Relaxed surfaces of FeNi2Co (P42/mmc)

Miller indices refer to the conventional cell with roughly a = 3.5 Å, c = 7.0 Å. A slab's termination, or an adsorbate's site, needn't be the most stable one. Unless it was free, the lattice is the bulk crystal's, which may come from another functional.

A (112) slab (12 Co, 12 Fe and 24 Ni atoms, net moment 73.6 μB), relaxed in r2SCAN:
48
Lattice="5.0134 0 0 0 8.5407 0 0 0 24.2869" pbc="T T F"
Ni 2.482 1.39 7.095
Fe 4.983 1.394 7.123
Co 1.268 3.517 7.12
Ni 3.764 3.526 7.098
Ni 0.024 5.661 7.095
Fe 2.537 5.665 7.123
Co 1.238 7.787 7.12
Ni 3.756 7.796 7.098
Ni 1.247 2.061 9.098
Co 3.755 2.067 9.083
Ni 2.494 4.202 9.097
Fe 5.007 4.198 9.089
Ni 1.259 6.332 9.098
Co 3.766 6.337 9.083
Ni 0.013 8.472 9.097
Fe 2.513 8.468 9.089
Co 1.256 0.594 11.131
Ni 3.76 0.595 11.126
Fe 2.503 2.731 11.139
Ni 5.01 2.728 11.125
Co 1.25 4.864 11.131
Ni 3.76 4.866 11.126
Fe 0.003 7.001 11.139
Ni 2.51 6.999 11.125
Fe 5.01 1.252 13.148
Fe 2.51 5.522 13.148
Ni 2.504 1.254 13.162
Ni 1.253 3.387 13.161
Co 3.763 3.389 13.156
Ni 0.003 5.524 13.162
Ni 1.254 7.657 13.161
Co 3.757 7.659 13.156
Co 1.248 1.916 15.204
Ni 3.754 1.921 15.189
Fe 0.006 4.055 15.198
Ni 2.519 4.051 15.19
Co 1.259 6.186 15.204
Ni 3.766 6.191 15.189
Fe 2.501 8.325 15.198
Ni 5.001 8.321 15.19
Ni 1.257 0.456 17.189
Co 3.775 0.465 17.167
Fe 2.477 2.588 17.164
Ni 4.989 2.592 17.192
Ni 1.25 4.727 17.189
Co 3.745 4.736 17.167
Fe 0.03 6.858 17.164
Ni 2.531 6.862 17.192

A (113) slab (24 Co, 24 Fe and 48 Ni atoms, net moment 149.6 μB), relaxed in r2SCAN:
96
Lattice="5.0134 0 0 0 20.4314 0 0 0 24.3198" pbc="T T F"
Fe 0.008 3.513 7.2
Ni 2.524 3.572 7.16
Ni 1.25 5.597 7.529
Co 3.757 5.587 7.568
Ni 3.779 15.862 7.585
Co 1.25 15.699 7.651
Ni 5.001 7.681 7.937
Fe 2.487 7.676 7.965
Ni 2.469 17.871 7.974
Fe 4.988 17.9 7.996
Ni 1.272 9.769 8.349
Co 3.781 9.754 8.368
Co 1.249 19.985 8.395
Ni 3.748 19.97 8.369
Ni 5.006 1.638 8.707
Fe 2.512 1.651 8.74
Fe 0.044 11.84 8.792
Ni 2.54 11.86 8.768
Co 3.737 13.963 9.09
Co 1.251 3.747 9.192
Ni 3.768 3.734 9.214
Ni 1.234 13.922 9.191
Fe 0.003 5.845 9.619
Ni 2.509 5.84 9.631
Ni 5.013 16.046 9.649
Fe 2.504 16.065 9.647
Co 1.252 7.942 10.016
Ni 3.756 7.932 10.029
Co 3.747 18.163 10.047
Ni 1.236 18.15 10.068
Fe 2.513 10.033 10.427
Ni 5.012 10.028 10.437
Ni 2.482 20.25 10.449
Fe 4.995 20.246 10.454
Ni 1.245 1.909 10.86
Co 3.753 1.902 10.865
Co 1.279 12.118 10.876
Ni 3.796 12.143 10.862
Fe 2.506 3.999 11.34
Ni 5.013 4.007 11.322
Fe 0.029 14.218 11.327
Ni 2.54 14.222 11.295
Ni 1.243 6.096 11.746
Co 3.751 6.093 11.747
Co 1.255 16.309 11.769
Ni 3.763 16.317 11.759
Ni 2.494 8.188 12.144
Fe 5.001 8.183 12.143
Fe 2.494 18.413 12.177
Ni 5.001 18.408 12.176
Co 1.245 0.071 12.572
Ni 3.75 0.068 12.574
Ni 1.256 10.279 12.561
Co 3.762 10.286 12.551
Fe 0 2.165 12.98
Ni 2.506 2.157 12.998
Ni 0.034 12.374 13.025
Fe 2.536 12.378 12.993
Co 3.786 14.478 13.444
Co 1.246 4.262 13.455
Ni 3.752 4.255 13.459
Ni 1.289 14.453 13.458
Fe 2.488 6.349 13.866
Ni 4.989 6.346 13.871
Fe 0.007 16.563 13.893
Ni 2.505 16.567 13.882
Co 1.24 8.433 14.272
Ni 3.743 8.446 14.252
Ni 1.249 18.664 14.291
Co 3.759 18.653 14.304
Ni 0.002 0.324 14.689
Fe 2.509 0.319 14.701
Ni 2.506 10.549 14.671
Fe 5.011 10.531 14.673
Ni 1.262 2.43 15.106
Co 3.758 2.417 15.128
Ni 3.741 12.674 15.129
Co 1.23 12.633 15.23
Fe 2.551 14.756 15.528
Fe 0.005 4.513 15.58
Ni 2.5 4.526 15.613
Ni 0.034 14.736 15.552
Co 3.756 6.611 15.925
Ni 1.242 6.626 15.95
Co 1.275 16.841 15.951
Ni 3.779 16.827 15.97
Fe 2.481 8.696 16.324
Ni 4.976 8.725 16.346
Ni 2.495 18.914 16.383
Fe 4.994 18.92 16.355
Ni 1.272 10.734 16.735
Co 3.757 10.896 16.669
Co 1.25 0.577 16.752
Ni 3.756 0.567 16.791
Fe 2.515 2.651 17.12
Ni 0.018 2.592 17.16

A (001) slab (4 Co, 4 Fe and 8 Ni atoms, net moment 24.6 μB), relaxed in r2SCAN with the first 8 atoms held:
16
Lattice="3.545 0 0 0 3.545 0 0 0 26.2402" pbc="T T F"
Fe 0 0 10.527
Ni 1.772 1.772 10.527
Co 1.772 0 12.256
Ni 0 1.772 12.256
Fe 0 0 13.984
Ni 1.772 1.772 13.984
Ni 1.772 0 15.713
Co 0 1.772 15.713
Fe 0 0 7.118
Ni 1.772 1.772 7.13
Ni 1.772 0 8.794
Co 0 1.772 8.778
Fe 0 0 17.435
Ni 1.772 1.772 17.463
Ni 0 1.772 19.138
Co 1.772 0 19.195

A (111) slab (10 Co, 10 Fe and 20 Ni atoms, net moment 61.5 μB), relaxed in r2SCAN with the first 16 atoms held:
40
Lattice="5.0134 0 0 2.5067 7.3547 0 0 0 25.3339" pbc="T T F"
Fe 2.507 7.271 10.605
Ni 5.013 7.271 10.605
Co 3.76 5.219 11.194
Ni 6.267 5.219 11.194
Ni 2.507 3.167 11.783
Fe 5.013 3.167 11.783
Ni 1.253 1.114 12.372
Co 3.76 1.114 12.372
Ni 2.507 6.417 12.962
Fe 5.013 6.417 12.962
Ni 3.76 4.365 13.551
Co 6.267 4.365 13.551
Fe 2.507 2.312 14.14
Ni 5.013 2.312 14.14
Co 1.253 0.26 14.729
Ni 3.76 0.26 14.729
Ni 2.501 4.835 7.199
Fe 5.016 4.855 7.186
Ni 1.251 2.813 7.696
Co 3.769 2.818 7.72
Fe 2.489 0.765 8.271
Ni 4.996 0.755 8.267
Ni 3.77 6.096 8.808
Co 6.259 6.094 8.824
Fe 2.501 4.019 9.436
Ni 5.007 4.031 9.434
Co 1.252 1.957 9.996
Ni 3.762 1.961 10.007
Fe 2.505 5.583 15.346
Ni 5.013 5.569 15.33
Ni 1.25 3.508 15.896
Co 3.754 3.506 15.905
Ni 2.494 1.434 16.503
Fe 5.008 1.437 16.487
Ni 3.758 6.768 17.094
Co 6.262 6.768 17.086
Ni 2.494 4.701 17.639
Fe 4.997 4.689 17.611
Co 1.268 2.665 18.147
Ni 3.768 2.666 18.148
